Relaxed structures: Si0.28125Ge0.71875/Si0.875Ge0.125 on Si(001)

Each layer is strained to the substrate's lattice, and an alloy is one quasirandom cell.

A superlattice of the two layers (Ge38Si58), relaxed in r2SCAN:
96
Lattice="7.682 0 0 0 7.682 0 0 0 33.4963" pbc="T T T"
Si 0.003 0.008 0.705
Ge 0.001 3.835 0.659
Si 3.839 3.869 0.69
Ge 3.839 7.654 0.737
Si 1.888 0.02 2.111
Ge 1.937 3.822 2.108
Ge 5.744 3.851 2.099
Si 5.795 7.676 2.092
Si 1.919 1.897 3.504
Ge 5.761 1.889 3.512
Ge 1.886 5.789 3.526
Ge 5.797 5.797 3.538
Ge 0.03 1.912 4.942
Ge 3.809 1.903 4.94
Si 0.006 5.771 4.964
Ge 3.837 5.777 4.951
Ge 3.837 3.843 6.387
Ge 0.004 3.868 6.366
Ge 0.031 7.655 6.402
Ge 3.808 7.679 6.422
Ge 1.912 3.855 7.841
Ge 5.77 3.852 7.836
Si 1.919 7.668 7.839
Ge 5.761 7.672 7.835
Ge 1.916 1.888 9.243
Ge 5.765 1.916 9.269
Ge 1.92 5.794 9.296
Ge 5.761 5.766 9.323
Ge 0.006 1.878 10.714
Ge 3.834 1.933 10.712
Si 0.01 5.797 10.716
Si 3.83 5.751 10.716
Ge 0.013 3.864 12.087
Si 3.827 3.868 12.091
Si 0.006 7.656 12.142
Ge 3.836 7.654 12.147
Si 1.894 0.011 13.537
Ge 1.945 3.828 13.537
Ge 5.736 3.855 13.498
Si 5.789 7.668 13.511
Si 1.92 1.894 14.921
Ge 5.761 1.895 14.912
Ge 1.898 5.789 14.962
Ge 5.785 5.787 14.953
Ge 0.024 1.918 16.355
Ge 3.816 1.904 16.357
Ge 3.844 5.775 16.396
Si 7.68 5.763 16.38
Si 0 3.864 17.742
Si 3.839 0.008 17.795
Si 3.841 3.832 17.762
Si 0.002 7.658 17.752
Si 5.773 0 19.126
Si 1.915 3.849 19.104
Si 5.768 3.84 19.112
Si 1.91 7.673 19.127
Si 1.89 1.929 20.453
Si 5.793 1.923 20.474
Si 1.922 5.752 20.487
Si 5.761 5.758 20.487
Si 0.011 1.927 21.849
Ge 3.831 1.925 21.838
Si 0.003 5.754 21.843
Si 3.839 5.755 21.853
Si 0.005 3.844 23.216
Si 3.837 3.859 23.24
Si 0.029 7.678 23.191
Si 3.812 7.663 23.216
Ge 5.768 0.018 24.571
Si 1.914 3.848 24.594
Si 5.769 3.824 24.574
Si 1.914 7.674 24.593
Si 1.897 1.922 25.941
Si 5.786 1.946 25.962
Ge 5.764 5.734 25.992
Si 1.917 5.76 25.969
Si 0.005 1.925 27.335
Ge 3.837 1.929 27.337
Si 0.03 5.758 27.358
Si 3.811 5.754 27.36
Si 0.004 0.001 28.7
Si 0.01 3.841 28.708
Si 3.831 3.862 28.744
Si 3.837 7.662 28.717
Si 1.908 3.843 30.092
Si 5.775 3.851 30.075
Si 1.919 7.681 30.069
Si 5.763 7.673 30.061
Si 1.899 1.912 31.427
Si 5.783 1.914 31.41
Si 1.914 5.771 31.443
Si 5.768 5.769 31.448
Ge 3.846 1.937 32.803
Si 7.678 1.886 32.789
Si 3.836 5.75 32.8
Si 0.004 5.798 32.808
